Relaxed structures: Pnma Ca3AsN(100) on P-4m2 InGaP2(100) [zincblende (110)]

1 cell of Ca3AsN(100) on 3 of InGaP2(100), with [001] along [011]; the film is strained by +4.3% and +2.9% in the plane and −1.7% along its normal. The learned potential PET-MAD placed the film on the substrate, for up to three pairs of terminations. DFT then relaxed up to 6 Å on each side of the interface, with the rest of the substrate held and the rest of the film rigid, and the same atoms of each slab alone.

The interface (14 As, 42 Ca, 18 Ga, 18 In, 14 N and 36 P atoms), relaxed in r2SCAN+rVV10:
142
Lattice="3.9847 5.7092 0 -7.9693 5.7092 0 0 0 60.48" pbc="T T F"
P -1.998 3.951 7.482
P 1.987 3.951 7.482
P -1.998 9.66 7.482
In -3.991 5.305 8.049
In -0.006 5.305 8.049
In -3.991 11.014 8.049
P 0.001 1.534 9.621
Ga -1.99 2.845 9.592
P -3.984 7.243 9.621
P 0.001 7.243 9.621
Ga -5.975 8.554 9.592
Ga -1.99 8.554 9.592
P -1.993 4.134 11.621
P 1.992 4.134 11.621
P -1.993 9.843 11.621
In -3.984 5.697 11.654
In 0.001 5.697 11.654
In -3.984 11.406 11.654
P 0 1.548 13.623
Ga -1.992 2.855 13.623
Ga 1.992 2.855 13.623
P -3.985 7.257 13.623
P 0 7.257 13.623
Ga -1.992 8.564 13.623
In 0 0 15.615
P -1.992 4.161 15.615
P 1.992 4.161 15.615
In -3.985 5.709 15.615
In 0 5.709 15.615
P -1.992 9.87 15.615
P 0 1.548 17.607
Ga -1.992 2.855 17.607
Ga 1.992 2.855 17.607
P -3.985 7.257 17.607
P 0 7.257 17.607
Ga -1.992 8.564 17.607
In 0 0 19.6
P -1.992 4.161 19.6
P 1.992 4.161 19.6
In -3.985 5.709 19.6
In 0 5.709 19.6
P -1.992 9.87 19.6
P 0 1.548 21.592
Ga -1.992 2.855 21.592
Ga 1.992 2.855 21.592
P -3.985 7.257 21.592
P 0 7.257 21.592
Ga -1.992 8.564 21.592
In 0 0 23.584
P -1.992 4.161 23.584
P 1.992 4.161 23.584
In -3.985 5.709 23.584
In 0 5.709 23.584
P -1.992 9.87 23.584
P -4.028 7.312 25.517
P 0.019 1.557 25.561
Ga -1.968 2.868 25.596
P 0.013 7.28 25.565
Ga -1.995 8.543 25.564
Ga 1.961 2.933 25.662
In -3.932 5.614 27.309
In 0.013 5.678 27.49
In 3.898 5.66 27.486
P -1.956 4.072 27.616
P -2.029 9.781 27.602
P 1.966 4.087 27.752
P -0.053 1.543 29.512
Ga -2.193 8.273 29.503
P -4.027 6.765 29.556
P -0.258 6.878 29.772
Ca -3.539 3.996 30.029
Ga 1.948 6.808 30.571
Ca -5.011 9.178 30.623
Ga -6.234 6.423 30.747
Ca -0.428 4.209 30.779
As -2.161 9.648 31.638
N -2.288 4.329 32.04
N -5.8 7.495 32.236
Ca -3.808 6.138 32.421
As 1.725 5.54 32.553
Ca -3.373 2.642 33.208
Ca -7.347 6.004 33.505
Ca -1.024 5.272 33.956
Ca -5.464 8.827 34.008
N -0.122 7.339 35.282
As -3.957 6.075 35.435
Ca -2.215 8.641 35.408
N -4.069 10.298 35.367
Ca 2.03 6.204 35.546
As -0.089 2.981 35.594
Ca -3.1 3.403 36.797
Ca -6.784 6.042 36.797
Ca -0.806 6.043 37.225
Ca -5.093 9.114 37.222
Ca -0.237 2.895 38.632
As -2.091 8.817 38.585
N -2.078 4.538 38.654
As 1.916 5.971 38.716
Ca -3.923 6.18 38.675
N -6.064 7.394 38.653
Ca -3.352 3.035 40.086
Ca -7.035 5.673 40.085
Ca -1.061 5.671 40.515
Ca -5.346 8.747 40.508
As -4.065 5.97 41.873
Ca 2.053 6.179 41.922
N -0.088 7.394 41.942
N -4.072 10.25 41.941
As -0.099 3.107 42.006
Ca -2.229 8.604 41.962
Ca -3.1 3.403 43.374
Ca -6.784 6.042 43.375
Ca -0.806 6.043 43.803
Ca -5.093 9.114 43.8
Ca -0.237 2.895 45.209
N -2.078 4.538 45.232
N -6.064 7.394 45.23
As -2.091 8.817 45.162
As 1.916 5.971 45.294
Ca -3.923 6.18 45.252
Ca -3.352 3.035 46.664
Ca -7.035 5.673 46.662
Ca -1.061 5.671 47.093
Ca -5.346 8.747 47.086
As -4.008 5.909 48.455
Ca 2.063 6.193 48.488
N -0.094 7.391 48.479
Ca -2.235 8.61 48.537
N -4.088 10.228 48.497
As -0.086 3.103 48.56
Ca -6.78 6.088 49.793
Ca -0.899 5.793 50.034
Ca -3.257 3.152 50.308
Ca -5.086 9.12 50.527
Ca -0.252 2.95 51.749
As 1.909 6.102 51.669
Ca -3.945 6.153 51.685
N -6.205 7.181 51.747
As -2.119 8.795 51.659
N -1.89 4.811 51.842
Ca -7.25 5.596 52.897
Ca -0.787 6.35 53.025

The strained slab of Pnma Ca3AsN(100) alone (14 As, 42 Ca and 14 N atoms), relaxed in r2SCAN+rVV10:
70
Lattice="3.9847 5.7092 0 -7.9693 5.7092 0 0 0 35.84" pbc="T T F"
Ca -3.401 2.692 6.831
Ca -4.866 9.217 6.962
N -2.283 4.249 7.992
Ca -3.925 6.108 8.088
N -5.92 7.608 8.09
Ca -0.215 2.929 8.158
As 1.933 5.999 8.182
As -2.099 8.691 8.172
Ca -7.055 5.67 9.347
Ca -0.922 5.933 9.575
Ca -3.246 3.274 9.812
Ca -5.337 8.679 10.051
As -4.073 5.967 11.28
Ca 2.054 6.168 11.316
N -4.062 10.262 11.343
As -0.155 3.152 11.381
N -0.089 7.391 11.359
Ca -2.234 8.599 11.373
Ca -3.1 3.401 12.777
Ca -6.784 6.039 12.777
Ca -0.807 6.04 13.205
Ca -5.093 9.112 13.202
Ca -0.237 2.892 14.612
N -2.079 4.535 14.634
N -6.064 7.391 14.633
As -2.091 8.814 14.565
As 1.915 5.968 14.696
Ca -3.924 6.177 14.655
Ca -3.353 3.032 16.066
Ca -7.035 5.671 16.065
Ca -1.062 5.668 16.495
Ca -5.346 8.745 16.488
As -4.066 5.967 17.853
Ca 2.053 6.176 17.902
N -0.088 7.392 17.922
Ca -2.229 8.602 17.942
N -4.072 10.247 17.921
As -0.099 3.104 17.986
Ca -3.1 3.401 19.354
Ca -6.784 6.039 19.355
Ca -0.807 6.04 19.783
Ca -5.093 9.112 19.78
As -2.091 8.814 21.142
Ca -0.237 2.892 21.189
N -2.079 4.535 21.212
Ca -3.924 6.177 21.232
N -6.064 7.391 21.21
As 1.915 5.968 21.274
Ca -3.353 3.032 22.644
Ca -7.035 5.671 22.642
Ca -1.062 5.668 23.073
Ca -5.346 8.745 23.066
As -4.008 5.907 24.435
As -0.087 3.1 24.54
Ca 2.063 6.19 24.468
N -0.094 7.388 24.459
Ca -2.235 8.607 24.517
N -4.088 10.226 24.477
Ca -6.78 6.085 25.773
Ca -0.9 5.791 26.014
Ca -3.257 3.15 26.288
Ca -5.086 9.117 26.507
As 1.909 6.099 27.649
As -2.119 8.792 27.639
Ca -0.252 2.947 27.729
Ca -3.945 6.15 27.665
N -6.205 7.178 27.727
N -1.89 4.808 27.822
Ca -7.25 5.593 28.877
Ca -0.787 6.347 29.005

The interface (14 As, 42 Ca, 18 Ga, 18 In, 14 N and 36 P atoms), relaxed in r2SCAN+rVV10:
142
Lattice="3.9847 5.7092 0 -7.9693 5.7092 0 0 0 60.48" pbc="T T F"
P -0.005 1.449 7.437
P -3.989 7.159 7.437
P -0.005 7.159 7.437
Ga -1.996 2.497 8.131
Ga -5.981 8.206 8.131
Ga -1.996 8.206 8.131
In 0.002 0.016 9.574
In -3.983 5.725 9.574
In 0.002 5.725 9.574
P -1.992 4.179 9.748
P 1.992 4.179 9.748
P -1.992 9.888 9.748
P 0.002 1.523 11.657
Ga -1.99 2.837 11.722
P -3.983 7.232 11.657
P 0.002 7.232 11.657
Ga -5.975 8.547 11.722
Ga -1.99 8.547 11.722
In 0 0 13.68
P -1.992 4.161 13.68
P 1.992 4.161 13.68
In -3.985 5.709 13.68
In 0 5.709 13.68
P -1.992 9.87 13.68
P 0 1.548 15.673
Ga -1.992 2.855 15.673
Ga 1.992 2.855 15.673
P -3.985 7.257 15.673
P 0 7.257 15.673
Ga -1.992 8.564 15.673
In 0 0 17.665
P -1.992 4.161 17.665
P 1.992 4.161 17.665
In -3.985 5.709 17.665
In 0 5.709 17.665
P -1.992 9.87 17.665
P 0 1.548 19.657
Ga -1.992 2.855 19.657
Ga 1.992 2.855 19.657
P -3.985 7.257 19.657
P 0 7.257 19.657
Ga -1.992 8.564 19.657
In 0 0 21.65
P -1.992 4.161 21.65
P 1.992 4.161 21.65
In -3.985 5.709 21.65
In 0 5.709 21.65
P -1.992 9.87 21.65
P 0 1.548 23.642
Ga -1.992 2.855 23.642
Ga 1.992 2.855 23.642
P -3.985 7.257 23.642
P 0 7.257 23.642
Ga -1.992 8.564 23.642
P -1.991 9.939 25.503
P 1.985 4.133 25.622
P -1.986 4.231 25.575
In -0.04 0.031 25.707
In 0.044 5.732 25.664
In -3.985 5.787 25.741
Ga -1.943 8.543 27.352
Ga 1.943 2.857 27.608
Ga -1.989 3 27.558
P 0.071 7.311 27.653
P -0.083 1.543 27.799
P -3.961 7.332 27.793
P -5.861 4.361 29.039
P -2.008 4.395 29.48
In -4.038 10.977 29.582
P 1.837 3.971 29.651
In 0.061 5.816 29.744
In -4.082 5.717 29.927
Ca -2.56 8.205 30.819
Ca -1.23 2.13 30.85
N -3.897 6.521 31.938
Ca -6.034 7.826 31.98
As -0.053 7.408 32.164
N -0.108 3.291 32.411
Ca -1.902 4.8 32.355
As -3.824 10.824 32.4
Ca 1.2 5.019 33.4
Ca -5.14 4.905 33.757
Ca -3.014 7.584 33.819
Ca -0.64 1.971 34.13
As -2.184 4.754 35.426
Ca 0.11 7.769 35.404
N -2.034 9.041 35.373
N 1.971 6.156 35.464
As -5.846 7.622 35.479
Ca -4.151 10.279 35.5
Ca 0.688 4.678 36.856
Ca -2.996 7.316 36.856
Ca -1.003 1.605 37.281
Ca -5.29 4.676 37.284
As -0.021 7.612 38.644
N -0.032 3.325 38.712
Ca -2.173 4.54 38.734
N -4.018 6.181 38.713
Ca -5.859 7.825 38.691
As -4.027 10.458 38.776
Ca 0.939 5.046 40.144
Ca -2.744 7.684 40.146
Ca -0.75 1.972 40.567
Ca -5.035 5.048 40.574
As -2.031 4.75 41.932
N 1.96 6.179 42
Ca 0.118 7.824 42.021
N -2.024 9.034 42.001
Ca -4.165 10.25 41.982
As -5.997 7.612 42.065
Ca 0.688 4.678 43.434
Ca -2.996 7.316 43.434
Ca -1.003 1.605 43.859
Ca -5.29 4.676 43.862
As -0.021 7.612 45.221
N -0.032 3.325 45.29
Ca -2.173 4.54 45.311
N -4.018 6.181 45.291
Ca -5.859 7.825 45.269
As -4.027 10.458 45.353
Ca 0.939 5.046 46.721
Ca -2.744 7.684 46.723
Ca -0.75 1.972 47.145
Ca -5.035 5.048 47.152
As -2.088 4.81 48.514
N -2.018 9.038 48.538
Ca -4.175 10.235 48.547
N 1.976 6.2 48.556
As -6.01 7.617 48.62
Ca 0.123 7.818 48.596
Ca 0.683 4.632 49.853
Ca -5.197 4.926 50.093
Ca -2.839 7.567 50.367
Ca -1.01 1.599 50.586
Ca -2.152 4.566 51.744
As 0.008 7.633 51.719
As -4.02 10.327 51.729
N 0.108 3.538 51.807
Ca -5.844 7.769 51.808
N -4.206 5.908 51.901
Ca 1.154 5.123 52.956
Ca -5.309 4.369 53.084

The interface (14 As, 42 Ca, 18 Ga, 18 In, 14 N and 36 P atoms), relaxed in r2SCAN+rVV10:
142
Lattice="3.9847 5.7092 0 -7.9693 5.7092 0 0 0 60.48" pbc="T T F"
P -0.005 1.449 7.536
P -3.989 7.159 7.536
P -0.005 7.159 7.536
Ga -1.996 2.497 8.231
Ga -5.981 8.206 8.231
Ga -1.996 8.206 8.231
In 0.002 0.016 9.673
In -3.983 5.725 9.673
In 0.002 5.725 9.673
P -1.992 4.179 9.848
P 1.992 4.179 9.848
P -1.992 9.888 9.848
P 0.002 1.523 11.757
Ga -1.99 2.837 11.821
P -3.983 7.232 11.757
P 0.002 7.232 11.757
Ga -5.975 8.547 11.821
Ga -1.99 8.547 11.821
In 0 0 13.78
P -1.992 4.161 13.78
P 1.992 4.161 13.78
In -3.985 5.709 13.78
In 0 5.709 13.78
P -1.992 9.87 13.78
P 0 1.548 15.772
Ga -1.992 2.855 15.772
Ga 1.992 2.855 15.772
P -3.985 7.257 15.772
P 0 7.257 15.772
Ga -1.992 8.564 15.772
In 0 0 17.765
P -1.992 4.161 17.765
P 1.992 4.161 17.765
In -3.985 5.709 17.765
In 0 5.709 17.765
P -1.992 9.87 17.765
P 0 1.548 19.757
Ga -1.992 2.855 19.757
Ga 1.992 2.855 19.757
P -3.985 7.257 19.757
P 0 7.257 19.757
Ga -1.992 8.564 19.757
In 0 0 21.749
P -1.992 4.161 21.749
P 1.992 4.161 21.749
In -3.985 5.709 21.749
In 0 5.709 21.749
P -1.992 9.87 21.749
P 0 1.548 23.742
Ga -1.992 2.855 23.742
Ga 1.992 2.855 23.742
P -3.985 7.257 23.742
P 0 7.257 23.742
Ga -1.992 8.564 23.742
P 2.018 4.239 25.594
P -2.006 4.136 25.727
P -2.002 9.922 25.685
In 0.02 0.09 25.827
In -3.965 5.729 25.768
In -0.03 5.738 25.822
Ga -5.841 8.684 27.55
Ga -1.958 8.618 27.621
Ga -2.125 2.817 27.688
P 0.095 1.774 27.785
P -3.938 7.27 27.813
P -0.106 7.16 27.937
P 2.218 4.948 28.784
P -2.104 9.95 29.604
P -2.191 3.811 29.793
In -3.975 5.647 29.833
In 0.069 4.729 29.876
In 0.288 0.472 29.951
Ca -1.199 7.574 30.745
Ca -4.861 9.377 31.015
Ca -2.058 1.603 31.966
N -0.032 0.077 32.089
As -3.905 6.963 32.276
N -0.056 8.547 32.418
Ca -5.766 4.444 32.522
As 0.381 4.572 32.555
Ca -2.624 4.513 33.398
Ca 1.139 1.776 33.482
Ca 2.992 4.74 34.113
Ca -0.643 7.241 34.145
N 2.005 2.897 35.406
Ca -3.861 7.296 35.44
As -1.879 1.528 35.547
N -1.964 5.679 35.462
As -2.128 9.952 35.521
Ca -0.129 4.092 35.594
Ca -3.257 4.213 36.878
Ca -6.941 6.852 36.878
Ca 2.719 4.212 37.306
Ca -0.964 6.85 37.304
N 0.006 0.008 38.735
Ca -1.835 1.651 38.713
N -3.977 2.861 38.734
As -3.966 7.148 38.666
As -0.003 4.284 38.798
Ca -2.133 9.784 38.756
Ca -3.006 4.582 40.166
Ca -6.689 7.22 40.168
Ca 2.974 4.584 40.596
Ca -0.711 7.217 40.589
Ca -0.141 4.076 42.004
As -5.976 4.285 41.954
N -1.985 5.714 42.022
Ca -3.828 7.36 42.043
N -5.969 8.57 42.024
As -1.973 1.439 42.088
Ca -3.257 4.213 43.456
Ca -6.941 6.852 43.456
Ca 2.719 4.212 43.884
Ca -0.964 6.85 43.881
As -3.966 7.148 45.244
N 0.006 0.008 45.313
Ca -1.835 1.651 45.291
N -3.977 2.861 45.312
Ca -2.133 9.784 45.334
As -0.003 4.284 45.375
Ca -3.006 4.582 46.744
Ca -6.689 7.22 46.746
Ca 2.974 4.584 47.174
Ca -0.711 7.217 47.167
As -2.015 9.959 48.449
As -1.969 1.446 48.537
Ca -0.113 4.112 48.571
N -1.984 5.726 48.592
Ca -3.825 7.361 48.575
N -5.957 8.573 48.591
Ca -3.294 4.11 49.85
Ca -7.021 6.782 49.853
Ca 2.659 4.007 50.669
Ca -1.136 6.722 50.667
Ca -1.965 1.461 51.593
N -3.981 2.925 51.749
As -4.116 6.922 51.687
Ca -2.175 9.723 51.683
As -0.2 3.976 51.756
N -7.905 5.737 51.752
Ca -2.929 4.434 52.984
Ca -6.821 7.222 52.987

The strained slab of Pnma Ca3AsN(100) alone (14 As, 42 Ca and 14 N atoms), relaxed in r2SCAN+rVV10:
70
Lattice="3.9847 5.7092 0 -7.9693 5.7092 0 0 0 35.84" pbc="T T F"
Ca 2.841 4.158 6.952
Ca -1.071 6.962 6.951
Ca -1.823 1.661 8.245
As 0.152 4.508 8.223
N 3.932 5.668 8.165
As -3.779 7.433 8.163
N -0.008 8.492 8.165
Ca -1.999 9.972 8.312
Ca -2.83 4.689 9.287
Ca -6.643 7.415 9.288
Ca 3.07 4.639 10.079
Ca -0.686 7.33 10.078
N 1.995 2.863 11.331
N -1.977 5.709 11.329
Ca -0.134 4.08 11.363
As -5.972 4.286 11.37
Ca -3.856 7.315 11.371
As -1.942 1.481 11.462
Ca -3.257 4.206 12.774
Ca -6.941 6.844 12.774
Ca 2.719 4.205 13.202
Ca -0.964 6.843 13.199
Ca -1.835 1.644 14.609
N -3.977 2.854 14.63
N -7.963 5.71 14.631
As -3.966 7.141 14.561
As -0.003 4.277 14.693
Ca -2.133 9.777 14.652
Ca -3.006 4.574 16.061
Ca -6.689 7.213 16.063
Ca 2.974 4.577 16.492
Ca -0.711 7.21 16.485
As -1.991 9.987 17.85
Ca -0.141 4.069 17.899
N -1.985 5.707 17.918
Ca -3.827 7.353 17.939
N -5.969 8.562 17.919
As -1.973 1.432 17.983
Ca -3.257 4.206 19.351
Ca -6.941 6.844 19.351
Ca 2.719 4.205 19.779
Ca -0.964 6.843 19.777
As -3.966 7.141 21.139
Ca -1.835 1.644 21.186
N -3.977 2.854 21.207
N -7.963 5.71 21.208
Ca -2.133 9.777 21.229
As -0.003 4.277 21.271
Ca -3.006 4.574 22.639
Ca -6.689 7.213 22.641
Ca 2.974 4.577 23.069
Ca -0.711 7.21 23.062
As -2.014 9.952 24.345
As -1.969 1.438 24.433
Ca -0.112 4.105 24.466
N -1.984 5.719 24.487
Ca -3.825 7.353 24.471
N -5.956 8.566 24.487
Ca -3.294 4.102 25.746
Ca -7.02 6.774 25.749
Ca 2.659 4 26.565
Ca -1.136 6.715 26.563
Ca -1.964 1.454 27.488
N -3.981 2.918 27.644
N -7.905 5.73 27.647
As -4.116 6.915 27.582
Ca -2.175 9.715 27.579
As -0.2 3.969 27.652
Ca -2.929 4.426 28.879
Ca -6.821 7.215 28.882
